Relaxed point defects in AgMgGaTe3 (Cm)

Each is one defect in a periodic cell, named by the atoms that it adds and removes. Nearby atoms may have rearranged, and its site needn't be the most stable one. Unless it was free, the lattice is the bulk crystal's, which may come from another functional.

One Te vacancy (Ag8Ga8Mg8Te23, charge +2), relaxed in r2SCAN+rVV10:
47
Lattice="2.7591 8.8155 -5.7852 2.7591 -8.8155 -5.7852 -12.0248 0 -5.682" pbc="T T T"
Te -7.17 -2.169 -15.774
Te -7.168 2.163 -15.772
Mg -3.6 -0.008 -15.384
Te -3.311 -2.224 -13.854
Te -3.31 2.211 -13.857
Ga -5.914 -2.239 -13.518
Ga -5.913 2.23 -13.516
Ga 1.85 -0.001 -12.96
Te -6.59 -4.439 -12.144
Te -6.535 -0.005 -12.126
Te -6.587 4.431 -12.143
Ag -9.204 -0.002 -11.547
Ag -9.255 -4.432 -11.427
Ag -1.918 -2.301 -11.433
Ag -1.92 2.302 -11.434
Ag -9.25 4.43 -11.429
Te -2.557 0 -10.09
Te -2.599 -4.557 -10.008
Te -2.6 4.557 -10.005
Mg -5.339 -4.463 -9.656
Mg -5.339 4.452 -9.654
Mg 2.138 -2.222 -9.617
Mg -5.267 -0.004 -9.65
Mg 2.139 2.221 -9.617
Te -6.106 -2.218 -8.249
Te 1.358 -0.001 -8.203
Te -6.106 2.208 -8.244
Te 1.385 -4.429 -8.148
Te 1.385 4.427 -8.148
Ga -1.178 -4.405 -7.863
Ga -8.685 -2.283 -7.872
Ga -1.222 -0.001 -7.904
Ga -8.686 2.274 -7.87
Ga -1.179 4.402 -7.86
Te -9.188 -0.006 -6.506
Te -1.828 -2.195 -6.428
Te -1.829 2.191 -6.424
Te -1.96 -6.574 -6.348
Te -1.96 6.571 -6.348
Ag -4.463 -2.654 -6.173
Ag -4.465 2.641 -6.165
Ag -11.802 -0.003 -5.668
Te 2.034 -2.183 -4.39
Te 2.037 2.181 -4.391
Mg -0.654 -2.239 -3.889
Mg -0.65 2.237 -3.888
Te -1.337 -0.001 -2.372

One Te vacancy (Ag8Ga8Mg8Te23, charge -2), relaxed in r2SCAN+rVV10:
47
Lattice="2.7591 8.8155 -5.7852 2.7591 -8.8155 -5.7852 -12.0248 0 -5.682" pbc="T T T"
Ag -6.517 0.004 -17.131
Te -7.069 -2.122 -15.423
Te -7.068 2.125 -15.419
Mg -2.535 -0.003 -15.341
Te -3.358 -2.181 -13.876
Te -3.354 2.175 -13.874
Ga -5.947 -1.83 -12.888
Ga -5.942 1.831 -12.886
Te -6.44 -4.541 -12.114
Te -6.44 4.538 -12.112
Ag -1.781 -2.181 -11.608
Ag -1.776 2.192 -11.606
Ag -9.132 -4.678 -11.444
Ag -9.13 4.679 -11.439
Mg -5.605 -0.001 -10.548
Te -2.716 0.005 -10.176
Te -2.581 -4.416 -10.127
Te -9.908 -2.343 -10.053
Te -9.909 2.343 -10.051
Te -2.584 4.423 -10.126
Mg 2.245 -2.22 -9.666
Mg 2.246 2.214 -9.663
Mg -5.334 -4.476 -9.561
Mg -5.336 4.471 -9.558
Te -6.037 -2.032 -8.413
Te -6.036 2.026 -8.411
Te 1.197 -0.004 -8.317
Te 1.393 -4.426 -8.16
Te 1.392 4.42 -8.158
Ga -1.223 -4.441 -7.926
Ga -1.417 -0.001 -7.949
Ga -1.224 4.441 -7.926
Ga -8.585 -2.169 -7.788
Ga -8.584 2.165 -7.787
Te -1.931 -2.232 -6.453
Te -1.928 2.232 -6.452
Te -1.821 -6.618 -6.401
Te -9.299 -0.003 -6.362
Te -1.823 6.618 -6.402
Ag -4.689 -2.194 -5.954
Ag -4.685 2.199 -5.953
Ag 2.04 0.001 -5.693
Te -5.312 0.002 -4.328
Mg -0.618 -2.214 -3.933
Mg -0.617 2.207 -3.932
Te -1.345 -0.003 -2.383
Ga -3.968 0 -2.111

One Te vacancy (Ag8Ga8Mg8Te23, charge +1, atomic moments summing to 0.6 μB), relaxed in r2SCAN+rVV10:
47
Lattice="2.7591 8.8155 -5.7852 2.7591 -8.8155 -5.7852 -12.0248 0 -5.682" pbc="T T T"
Te -7.18 -2.121 -15.79
Te -7.175 2.124 -15.789
Mg -3.998 -0.007 -15.372
Te -3.347 -2.195 -13.878
Te -3.341 2.182 -13.881
Ga -5.942 -2.263 -13.518
Ga -5.935 2.254 -13.519
Te -6.604 -4.476 -12.165
Ga 2.273 -0.003 -12.219
Te -6.602 4.465 -12.165
Te -6.561 -0.003 -12.124
Ag -1.917 -2.304 -11.469
Ag -1.916 2.303 -11.471
Te -2.535 -0.001 -10.099
Te -2.613 -4.532 -10.011
Te -2.614 4.528 -10.008
Mg -5.342 -4.495 -9.675
Mg 2.071 -2.242 -9.719
Mg -5.242 -0.004 -9.671
Mg 2.076 2.239 -9.714
Mg -5.344 4.485 -9.673
Te -6.07 -2.237 -8.268
Te 1.354 -0.002 -8.254
Te -6.065 2.227 -8.262
Te 1.351 -4.409 -8.171
Te 1.353 4.406 -8.168
Ga -8.658 -2.261 -7.91
Ga -1.22 -0.003 -7.892
Ga -8.655 2.252 -7.909
Ga -1.223 -4.401 -7.828
Ga -1.221 4.394 -7.827
Te -9.007 -0.004 -6.472
Te -1.986 -6.513 -6.404
Te -1.822 -2.17 -6.409
Te -1.815 2.163 -6.407
Te -1.988 6.508 -6.408
Ag -4.454 -2.66 -6.147
Ag -4.448 2.649 -6.14
Ag 2.765 -0.001 -5.884
Ag 2.745 -4.478 -5.786
Ag -11.671 0.002 -5.753
Ag 2.748 4.481 -5.782
Te 2.044 -2.214 -4.418
Te 2.05 2.214 -4.418
Mg -0.646 -2.227 -3.849
Mg -0.639 2.223 -3.847
Te -1.277 -0.002 -2.379

One Mg vacancy (Ag8Ga8Mg7Te24, charge -2), relaxed in r2SCAN+rVV10:
47
Lattice="2.7591 8.8155 -5.7852 2.7591 -8.8155 -5.7852 -12.0248 0 -5.682" pbc="T T T"
Te -7.184 -2.169 -15.76
Te -7.188 2.178 -15.759
Te -3.282 -1.972 -14.083
Te -3.284 1.973 -14.084
Ga -5.775 -2.238 -13.558
Ga -5.776 2.24 -13.559
Te -6.503 -4.439 -12.11
Te -6.525 0 -12.129
Te -6.501 4.441 -12.11
Ag -1.934 -2.219 -11.7
Ag -1.933 2.232 -11.705
Ag -9.21 -4.437 -11.486
Ag -9.223 0.002 -11.494
Ag -9.207 4.442 -11.482
Te -2.59 -4.396 -10.096
Te -2.561 0.007 -10.101
Te -2.589 4.408 -10.098
Te -9.954 -2.211 -9.985
Te -9.954 2.214 -9.984
Mg 2.117 -2.209 -9.694
Mg 2.113 2.211 -9.692
Mg -5.292 0 -9.611
Mg -5.323 -4.521 -9.533
Mg -5.321 4.521 -9.532
Te 1.317 -4.401 -8.179
Te 1.317 0 -8.193
Te 1.317 4.402 -8.175
Te -6.059 -2.228 -8.142
Te -6.059 2.228 -8.141
Ga -1.3 -4.412 -7.862
Ga -1.29 0.001 -7.859
Ga -1.301 4.413 -7.862
Ga -8.666 -2.1 -7.722
Ga -8.666 2.101 -7.722
Te -1.919 -6.611 -6.412
Te -1.941 -2.195 -6.388
Te -1.941 2.197 -6.387
Te -1.919 6.614 -6.412
Te -9.1 0 -6.147
Ag -4.656 -2.056 -5.698
Ag -11.82 0.007 -5.727
Ag -4.657 2.072 -5.697
Te -5.644 0.007 -4.183
Mg -0.654 -2.188 -3.872
Mg -0.654 2.189 -3.872
Te -1.418 0 -2.353
Ga -4.062 0.001 -2.2

One Mg vacancy (Ag8Ga8Mg7Te24, charge -1, atomic moments summing to 0.7 μB), relaxed in r2SCAN+rVV10:
47
Lattice="2.7591 8.8155 -5.7852 2.7591 -8.8155 -5.7852 -12.0248 0 -5.682" pbc="T T T"
Te -7.173 -2.163 -15.775
Te -7.172 2.177 -15.773
Te -3.285 -1.971 -14.063
Te -3.283 1.967 -14.066
Ga -5.801 -2.216 -13.558
Ga -5.799 2.209 -13.556
Te -6.508 -4.429 -12.128
Te -6.539 -0.003 -12.12
Te -6.508 4.424 -12.129
Ag -1.955 -2.231 -11.682
Ag -1.952 2.241 -11.687
Ag -9.207 -4.428 -11.485
Ag -9.237 0 -11.489
Ag -9.207 4.439 -11.479
Te -2.587 -4.433 -10.096
Te -2.545 0.005 -10.092
Te -2.588 4.441 -10.096
Te -9.948 -2.213 -9.985
Te -9.947 2.216 -9.986
Mg 2.127 -2.203 -9.697
Mg 2.127 2.215 -9.695
Mg -5.34 -4.524 -9.559
Mg -5.29 0 -9.612
Mg -5.34 4.522 -9.559
Te 1.332 -4.391 -8.179
Te 1.338 0.005 -8.196
Te 1.332 4.402 -8.176
Te -6.052 -2.234 -8.142
Te -6.053 2.233 -8.141
Ga -1.274 -4.41 -7.851
Ga -1.274 4.416 -7.852
Ga -1.259 0.003 -7.845
Ga -8.665 -2.111 -7.725
Ga -8.667 2.104 -7.724
Te -1.929 -6.607 -6.412
Te -1.944 -2.191 -6.392
Te -1.942 2.198 -6.392
Te -1.932 6.611 -6.413
Te -9.101 -0.003 -6.162
Ag -4.668 -2.03 -5.698
Ag -11.822 0.009 -5.74
Ag -4.664 2.04 -5.699
Te -5.691 0.008 -4.155
Mg -0.645 -2.189 -3.873
Mg -0.645 2.195 -3.872
Te -1.421 0.003 -2.363
Ga -4.055 0.001 -2.176

One Ga vacancy (Ag8Ga7Mg8Te24, charge -3), relaxed in r2SCAN+rVV10:
47
Lattice="2.7591 8.8155 -5.7852 2.7591 -8.8155 -5.7852 -12.0248 0 -5.682" pbc="T T T"
Te -3.276 -2.146 -13.92
Te -3.277 2.14 -13.922
Ga -5.874 -2.198 -13.626
Ga -5.875 2.194 -13.626
Te -6.521 -4.424 -12.14
Te -6.538 -0.002 -12.121
Te -6.524 4.421 -12.14
Ag -9.241 -4.472 -11.504
Ag -1.745 -2.25 -11.529
Ag -1.745 2.263 -11.535
Ag -9.244 4.478 -11.504
Te 4.778 -2.131 -10.123
Te -2.538 0.005 -10.061
Te 4.778 2.135 -10.124
Te -2.553 -4.419 -10.026
Te -2.556 4.424 -10.024
Mg 1.993 -2.283 -9.742
Mg 1.992 2.277 -9.745
Mg -5.254 -4.462 -9.604
Mg -5.247 -0.003 -9.611
Mg -5.257 4.457 -9.603
Te 1.31 -4.437 -8.178
Te -6.048 -2.226 -8.154
Te 1.315 -0.003 -8.24
Te -6.046 2.22 -8.152
Te 1.308 4.429 -8.179
Ga -8.647 -2.183 -7.818
Ga -1.28 -0.004 -7.786
Ga -8.645 2.178 -7.818
Ga -1.308 -4.453 -7.724
Ga -1.309 4.447 -7.722
Te -1.867 -6.632 -6.445
Te -1.92 -2.189 -6.363
Te -9.301 -0.002 -6.353
Te -1.919 2.181 -6.363
Te -1.866 6.626 -6.442
Ag 2.753 0 -5.848
Ag -4.673 -2.057 -5.714
Ag -4.675 2.058 -5.709
Te 2.044 -2.232 -4.348
Te 2.046 2.233 -4.348
Te -5.183 -0.002 -4.032
Mg -7.821 -0.004 -3.944
Mg -0.692 -2.063 -3.779
Mg -0.689 2.056 -3.779
Te -1.689 -0.002 -2.408
Ag -0.023 0.004 -0.269

One Ga vacancy (Ag8Ga7Mg8Te24, charge -2, atomic moments summing to 0.6 μB), loosely relaxed in r2SCAN+rVV10:
47
Lattice="2.7591 8.8155 -5.7852 2.7591 -8.8155 -5.7852 -12.0248 0 -5.682" pbc="T T T"
Te -3.282 -2.174 -13.91
Te -3.276 2.149 -13.919
Ga -5.888 -2.191 -13.626
Ga -5.882 2.19 -13.63
Te -6.527 -4.412 -12.144
Te -6.544 0.001 -12.13
Te -6.525 4.408 -12.142
Ag -9.24 -4.459 -11.506
Ag -1.762 -2.283 -11.52
Ag -1.757 2.259 -11.531
Ag -9.239 4.469 -11.503
Te 4.782 -2.14 -10.134
Te -2.546 -0.014 -10.078
Te 4.781 2.147 -10.135
Te -2.554 -4.472 -10.014
Te -2.556 4.447 -10.038
Mg 2.001 -2.26 -9.755
Mg 2.004 2.274 -9.742
Mg -5.28 -4.451 -9.608
Mg -5.26 -0.012 -9.626
Mg -5.269 4.437 -9.61
Te 1.317 -4.42 -8.189
Te 1.326 0.001 -8.24
Te 1.311 4.427 -8.176
Te -6.047 -2.219 -8.134
Te -6.053 2.197 -8.14
Ga -8.654 -2.19 -7.811
Ga -1.263 -0.011 -7.814
Ga -8.662 2.184 -7.812
Ga -1.285 -4.452 -7.705
Ga -1.297 4.453 -7.738
Te -1.894 6.636 -6.468
Te -1.872 -6.625 -6.437
Te -1.925 -2.18 -6.372
Te -1.895 2.177 -6.377
Te -9.295 -0.003 -6.345
Ag 2.754 -0.001 -5.844
Ag -4.682 -2.041 -5.699
Ag -4.64 2.094 -5.733
Te 2.046 -2.228 -4.343
Te 2.048 2.231 -4.348
Te -5.143 0.037 -4.004
Mg -7.848 -0.022 -3.9
Mg -0.689 -2.074 -3.784
Mg -0.682 2.069 -3.777
Te -1.681 -0.003 -2.408
Ag -0.022 0.002 -0.246

One interstitial Te atom (Ag8Ga8Mg8Te25, charge -2), loosely relaxed in r2SCAN+rVV10:
49
Lattice="2.7591 8.8155 -5.7852 2.7591 -8.8155 -5.7852 -12.0248 0 -5.682" pbc="T T T"
Te -7.187 2.201 -15.66
Te -3.432 2.113 -13.867
Ga -5.777 -2.674 -13.812
Ga -5.999 1.611 -13.413
Te -6.227 5.048 -12.388
Te -6.498 -0.779 -12.329
Te -6.572 -4.525 -12.071
Ag -8.884 4.437 -11.852
Ag -1.868 2.17 -11.577
Ag -1.942 -2.294 -11.516
Ag 5.466 -0.024 -11.468
Ag -9.242 -4.333 -11.311
Te -6.91 2.21 -11.095
Te -2.603 -0.018 -10.074
Te -2.618 4.381 -10.102
Te -2.711 -4.406 -9.894
Mg -5.378 0.299 -9.773
Mg -5.399 4.216 -9.8
Mg 2.119 2.139 -9.693
Mg 2.182 -2.322 -9.59
Mg -5.37 8.748 -9.581
Mg -5.493 -4.378 -9.477
Te -5.95 -1.93 -8.269
Te 1.313 4.349 -8.254
Te 1.319 -0.046 -8.226
Te -5.944 6.405 -8.21
Te 1.253 -4.421 -8.022
Ga -8.553 -1.729 -7.941
Ga -1.289 -0.02 -7.853
Ga -1.294 4.38 -7.884
Ga -1.337 -4.356 -7.73
Ga -8.656 2.216 -7.719
Te -6.01 2.244 -7.695
Ga -1.342 8.709 -7.733
Te -1.93 -6.645 -6.369
Te -1.896 2.184 -6.368
Te -1.945 -2.146 -6.293
Te -9.38 0.156 -6.296
Te -1.954 6.494 -6.293
Ag 2.803 0.329 -5.889
Ag -4.698 -2.2 -5.822
Ag -4.485 2.201 -5.396
Te 2.088 -1.939 -4.454
Te 2.079 6.377 -4.506
Te -5.381 -0.076 -4.168
Te 1.794 2.361 -4.134
Mg -0.565 -2.206 -3.819
Mg -0.866 2.161 -3.716
Te -1.515 -0.092 -2.29

One interstitial Te atom (Ag8Ga8Mg8Te25, charge -1, atomic moments summing to 0.6 μB), loosely relaxed in r2SCAN+rVV10:
49
Lattice="2.7591 8.8155 -5.7852 2.7591 -8.8155 -5.7852 -12.0248 0 -5.682" pbc="T T T"
Te -7.186 2.12 -15.803
Te -3.253 2.064 -13.982
Ga -5.854 -2.477 -13.664
Te -3.236 -2.311 -13.74
Ga -5.817 1.762 -13.655
Te -6.515 -0.427 -12.242
Te -6.566 -4.472 -12.117
Ag -9.192 -0.043 -11.554
Ag -1.862 2.115 -11.581
Te -6.752 5.774 -11.621
Ag -9.236 -4.467 -11.471
Te -6.705 2.759 -11.502
Ag -9.218 8.725 -11.502
Ag -1.858 -2.246 -11.367
Te 4.694 -2.284 -10.11
Te -2.548 4.354 -10.103
Te -2.651 -0.005 -10.011
Te -2.624 -4.455 -9.934
Mg -5.415 0.249 -9.731
Mg -5.363 8.593 -9.679
Mg -5.372 -4.433 -9.584
Mg 2.017 -2.264 -9.582
Mg 2.135 2.118 -9.645
Mg -5.259 4.355 -9.602
Te -5.999 -2.092 -8.243
Te 1.259 -0.031 -8.164
Te 1.317 4.341 -8.225
Te 1.273 -4.473 -8.115
Ga -8.565 -1.919 -7.904
Te -6.001 2.239 -7.867
Ga -1.282 4.352 -7.853
Ga -1.332 -0.01 -7.806
Ga -8.623 2.301 -7.809
Ga -1.314 8.704 -7.796
Ga -1.307 -4.464 -7.738
Te -9.288 0.219 -6.417
Te -1.911 -6.709 -6.349
Te -1.906 -2.225 -6.342
Te -1.936 2.187 -6.348
Te -1.947 6.512 -6.344
Ag -4.628 -2.246 -5.844
Ag 2.669 4.296 -5.827
Ag -4.58 2.135 -5.519
Te 2.07 -2.228 -4.363
Te 1.94 2.095 -4.273
Te -5.371 -0.129 -4.226
Mg -0.624 -2.24 -3.844
Mg -0.738 2.135 -3.8
Te -1.487 -0.089 -2.36

One interstitial Mg atom (Ag8Ga8Mg9Te24, charge +1, atomic moments summing to 0.6 μB), relaxed in r2SCAN+rVV10:
49
Lattice="2.7591 8.8155 -5.7852 2.7591 -8.8155 -5.7852 -12.0248 0 -5.682" pbc="T T T"
Te -3.295 2.172 -13.937
Ga -5.9 2.148 -13.693
Ga -5.895 -2.241 -13.54
Te -6.647 4.388 -12.354
Te -6.559 -4.426 -12.114
Te 0.92 -1.99 -12.141
Te -6.488 -0.005 -12.147
Ag -1.775 -2.13 -11.516
Ag -9.172 0.004 -11.539
Ag -1.895 2.256 -11.532
Te -2.541 -4.424 -10.111
Te -2.545 0.021 -10.043
Te -9.893 2.18 -10.008
Te -9.895 6.62 -10.006
Mg -5.486 4.39 -9.915
Te -2.698 4.387 -9.941
Mg 2.058 2.179 -9.663
Mg -5.302 -4.426 -9.623
Mg 2.165 -2.168 -9.639
Mg -5.252 -0.015 -9.623
Te 1.386 -4.433 -8.248
Te 1.324 -0.019 -8.159
Te -6.022 2.253 -8.158
Te 1.293 4.382 -8.184
Te -6.025 6.524 -8.156
Te -6.049 -2.211 -8.146
Ga -1.177 -4.433 -7.867
Ga -8.655 -2.187 -7.898
Ga -1.26 -0.186 -7.804
Ga -8.65 2.205 -7.759
Ga -1.248 4.392 -7.649
Mg -3.977 4.383 -7.139
Te -1.952 -6.508 -6.402
Te -1.946 -2.355 -6.402
Te -9.244 -0.029 -6.359
Te -1.851 1.956 -6.359
Ag 2.753 -4.42 -5.823
Ag -11.93 -0.019 -5.762
Ag 2.737 4.403 -5.812
Ag -4.644 -2.303 -5.748
Ag -4.544 2.092 -5.722
Te 2.014 -6.661 -4.407
Te 2.026 -2.18 -4.404
Te -5.299 -0.068 -4.258
Mg -0.688 -2.236 -3.876
Mg -0.594 2.124 -3.866
Mg -8.005 -0.025 -3.835
Te -1.426 -0.027 -2.384
Ga -4.008 0.146 -2.022

One interstitial Ga atom (Ag8Ga9Mg8Te24, charge +3), loosely relaxed in r2SCAN+rVV10:
49
Lattice="2.7591 8.8155 -5.7852 2.7591 -8.8155 -5.7852 -12.0248 0 -5.682" pbc="T T T"
Te -3.352 -2.111 -13.91
Te -3.319 2.204 -13.838
Ga -5.943 -2.185 -13.601
Ga -5.923 2.201 -13.606
Te -6.512 -4.411 -12.161
Te -6.605 0.004 -12.185
Te -6.61 4.399 -12.191
Ag -1.78 -2.382 -11.702
Ag -9.185 -4.431 -11.526
Ag -1.887 2.201 -11.465
Te -2.582 -4.371 -10.051
Te -9.936 -2.237 -10.054
Te -2.662 -0.157 -10.016
Te -2.665 4.562 -10.021
Mg -5.529 -0.144 -9.664
Mg 2.138 2.204 -9.704
Mg -5.531 4.554 -9.672
Mg -5.32 -8.747 -9.621
Mg -5.323 -4.475 -9.622
Mg 2.167 -2.242 -9.617
Ga -3.349 2.203 -8.957
Te 1.329 -4.425 -8.172
Te 1.374 -0.003 -8.216
Te -6.043 2.208 -8.205
Te 1.371 4.408 -8.212
Te -6.108 -2.298 -8.12
Ga -1.242 -4.454 -7.833
Ga -8.699 -2.226 -7.815
Ga -1.15 -0.175 -7.802
Ga -8.869 2.198 -7.81
Ga -1.154 4.58 -7.806
Te -1.926 2.2 -6.551
Te -1.95 -6.615 -6.384
Te -9.271 -0.003 -6.372
Te -1.857 -2.284 -6.343
Te -1.863 6.683 -6.34
Ag -4.53 -2.027 -5.915
Ag 2.756 -0.038 -5.825
Ag 2.752 4.454 -5.819
Ag -11.947 0.029 -5.748
Ag -4.672 2.202 -5.702
Te 2.082 -6.611 -4.367
Te 2.03 2.205 -4.428
Te 2.083 6.654 -4.371
Te -5.338 -0.041 -4.264
Mg -0.589 -2.175 -3.834
Mg -0.667 2.202 -3.828
Te -1.431 0.009 -2.392
Ga -4.001 0.036 -2.045

Te in place of one Ag atom (Ag7Ga8Mg8Te25, charge +3), loosely relaxed in r2SCAN+rVV10:
48
Lattice="2.7591 8.8155 -5.7852 2.7591 -8.8155 -5.7852 -12.0248 0 -5.682" pbc="T T T"
Te -3.273 -2.19 -13.936
Te -3.272 2.194 -13.931
Ga -5.802 -2.18 -13.472
Ga -5.804 2.186 -13.471
Te -6.492 -4.4 -12.139
Te -6.576 0.003 -12.141
Te -6.491 4.402 -12.128
Ag -9.174 -4.368 -11.599
Ag -9.171 4.364 -11.599
Ag -1.873 -2.213 -11.532
Ag -1.87 2.214 -11.53
Ag -9.254 0.002 -11.449
Te 5.312 -0.002 -11.328
Te -2.566 -4.429 -10.07
Te -2.559 -0.001 -10.073
Te -2.555 4.431 -10.066
Te -9.926 -2.244 -10.037
Te -9.928 2.244 -10.036
Mg 1.893 -2.189 -9.659
Mg 1.893 2.175 -9.662
Mg -5.268 -4.407 -9.604
Mg -5.27 -0.005 -9.637
Mg -5.257 4.411 -9.599
Te 1.313 -4.429 -8.186
Te 1.314 4.41 -8.183
Te -6.004 -2.202 -8.13
Te 1.333 -0.006 -8.129
Te -5.994 2.2 -8.138
Ga -1.267 -0.003 -7.852
Ga -8.566 2.287 -7.855
Ga -1.278 -4.408 -7.847
Ga -8.576 -2.283 -7.848
Ga -1.275 4.399 -7.84
Te -9.117 0.005 -6.462
Te -1.946 -6.61 -6.422
Te -1.909 -2.201 -6.415
Te -1.909 2.192 -6.409
Te -1.948 6.602 -6.419
Ag -4.586 -2.198 -5.766
Ag -4.586 2.2 -5.764
Te -5.313 0 -4.299
Te 1.964 -6.385 -4.215
Te 1.968 6.387 -4.219
Mg -0.619 -2.302 -3.945
Mg -0.623 2.274 -3.937
Mg -8.029 0.002 -3.846
Te -1.518 -0.017 -2.57
Ga -4.137 -0.005 -2.02

Te in place of one Ag atom (Ag7Ga8Mg8Te25, charge +1), loosely relaxed in r2SCAN+rVV10:
48
Lattice="2.7591 8.8155 -5.7852 2.7591 -8.8155 -5.7852 -12.0248 0 -5.682" pbc="T T T"
Te -6.289 0.005 -16.368
Te -3.335 -2.178 -13.885
Te -3.338 2.19 -13.88
Ga -5.877 -2.272 -13.369
Ga -5.88 2.281 -13.364
Te -6.491 -4.531 -12.059
Te -6.594 0.002 -12.089
Te -6.493 4.537 -12.049
Ag -9.2 -4.474 -11.599
Ag -1.801 -2.2 -11.562
Ag -1.793 2.196 -11.564
Te -2.511 -4.433 -10.127
Te -2.546 -0.001 -10.1
Te -2.505 4.425 -10.124
Te 4.661 -2.417 -9.867
Te 4.664 2.426 -9.866
Mg -5.466 -8.808 -9.675
Mg 1.822 -2.195 -9.712
Mg 1.826 2.178 -9.713
Mg -5.189 -4.488 -9.578
Mg -5.25 0 -9.629
Mg -5.182 4.494 -9.573
Te 1.322 -4.451 -8.228
Te -5.985 -2.246 -8.208
Te 1.307 -0.007 -8.153
Te -5.979 2.248 -8.21
Te 1.323 4.432 -8.228
Ga -1.271 -4.419 -7.876
Ga -8.559 -2.25 -7.914
Ga -1.296 -0.006 -7.857
Ga -8.554 2.252 -7.92
Ga -1.268 4.404 -7.871
Te -9.098 0.005 -6.571
Te -1.902 -6.653 -6.512
Te -1.909 6.635 -6.51
Te -1.918 -2.22 -6.447
Te -1.914 2.205 -6.441
Ag 2.82 4.482 -5.914
Ag -4.602 -2.15 -5.805
Ag 2.733 0 -5.755
Ag -4.598 2.145 -5.806
Te 2.066 -2.298 -4.398
Te 2.068 2.299 -4.403
Te -5.479 -0.002 -4.341
Mg -0.682 -2.176 -3.949
Mg -0.678 2.151 -3.94
Te -1.425 -0.015 -2.465
Ga -3.997 -0.012 -2.247

Te in place of one Ag atom (Ag7Ga8Mg8Te25, charge +2, atomic moments summing to 0.6 μB), loosely relaxed in r2SCAN+rVV10:
48
Lattice="2.7591 8.8155 -5.7852 2.7591 -8.8155 -5.7852 -12.0248 0 -5.682" pbc="T T T"
Te -6.69 0 -16.619
Te -3.309 -2.159 -13.933
Te -3.307 2.164 -13.928
Ga -5.836 -2.241 -13.41
Ga -5.836 2.248 -13.41
Te -6.463 -4.492 -12.092
Te -6.579 0.002 -12.114
Te -6.467 4.495 -12.087
Ag -9.155 -4.452 -11.6
Ag -1.848 -2.204 -11.564
Ag -1.843 2.198 -11.561
Ag -9.16 4.453 -11.601
Ag -9.274 0.001 -11.441
Te -2.53 -4.433 -10.106
Te -9.909 -2.289 -10.071
Te -2.532 -0.004 -10.08
Te -9.907 2.291 -10.071
Te -2.526 4.428 -10.104
Te 4.638 -2.478 -9.886
Te 4.639 2.48 -9.887
Mg 1.81 -2.211 -9.672
Mg 1.812 2.194 -9.674
Mg -5.219 -4.457 -9.578
Mg -5.237 -0.002 -9.639
Mg -5.214 4.46 -9.577
Te 1.31 -4.456 -8.186
Te -5.966 -2.221 -8.174
Te -5.96 2.221 -8.177
Te 1.311 4.438 -8.188
Te 1.322 -0.007 -8.137
Ga -1.28 -4.418 -7.861
Ga -8.536 -2.227 -7.883
Ga -8.53 2.229 -7.886
Ga -1.278 4.409 -7.858
Ga -1.274 -0.005 -7.841
Te -9.201 0.003 -6.552
Te -1.93 -6.636 -6.473
Te -1.933 6.624 -6.469
Te -1.905 -2.215 -6.423
Te -1.899 2.204 -6.419
Ag -4.583 -2.167 -5.784
Ag -4.577 2.167 -5.788
Te -5.39 0.002 -4.329
Mg -0.616 -2.254 -3.951
Mg -8.134 0.003 -3.948
Mg -0.614 2.234 -3.944
Te -1.447 -0.012 -2.551
Ga -4.049 -0.006 -2.138

Te in place of one Mg atom (Ag8Ga8Mg7Te25, charge +2), relaxed in r2SCAN+rVV10:
48
Lattice="2.7591 8.8155 -5.7852 2.7591 -8.8155 -5.7852 -12.0248 0 -5.682" pbc="T T T"
Te -3.323 -2.375 -13.733
Te -3.321 2.358 -13.737
Ga -5.975 -2.181 -13.576
Ga -5.977 2.172 -13.571
Te -6.564 -4.386 -12.143
Te -6.546 -0.005 -12.119
Te -6.564 4.38 -12.142
Ag -9.235 0.005 -11.522
Ag -1.781 -2.201 -11.435
Ag -1.781 2.208 -11.438
Te -2.567 -4.428 -10.05
Te -2.585 0.003 -10.036
Te -2.569 4.434 -10.049
Mg -5.272 -4.368 -9.668
Mg 2.107 -2.193 -9.651
Mg 2.106 2.19 -9.651
Mg -5.274 4.354 -9.664
Mg -5.297 -0.007 -9.602
Te -5.377 8.808 -9.634
Te 1.32 -4.398 -8.191
Te 1.327 -0.002 -8.179
Te 1.32 4.393 -8.19
Te -6.05 -2.22 -8.126
Te -6.045 2.205 -8.121
Ga -8.631 -2.326 -7.883
Ga -8.626 2.318 -7.877
Ga -1.255 -4.398 -7.832
Ga -1.254 -0.003 -7.835
Ga -1.255 4.396 -7.832
Te -9.377 -0.006 -6.623
Te -1.901 -6.6 -6.386
Te -1.903 -2.197 -6.394
Te -1.898 2.193 -6.396
Te -1.902 6.597 -6.386
Ag 2.759 -4.414 -5.843
Ag -4.575 -2.236 -5.785
Ag -4.566 2.245 -5.782
Ag 2.759 4.416 -5.842
Ag -11.991 0.006 -5.731
Te 2.074 -6.613 -4.355
Te 2.057 -2.201 -4.374
Te 2.06 2.204 -4.366
Te 2.073 6.617 -4.36
Te -5.228 0.005 -4.298
Mg -0.663 -2.226 -3.877
Mg -0.661 2.222 -3.878
Te -1.449 -0.001 -2.421
Ga -4.006 -0.002 -1.943
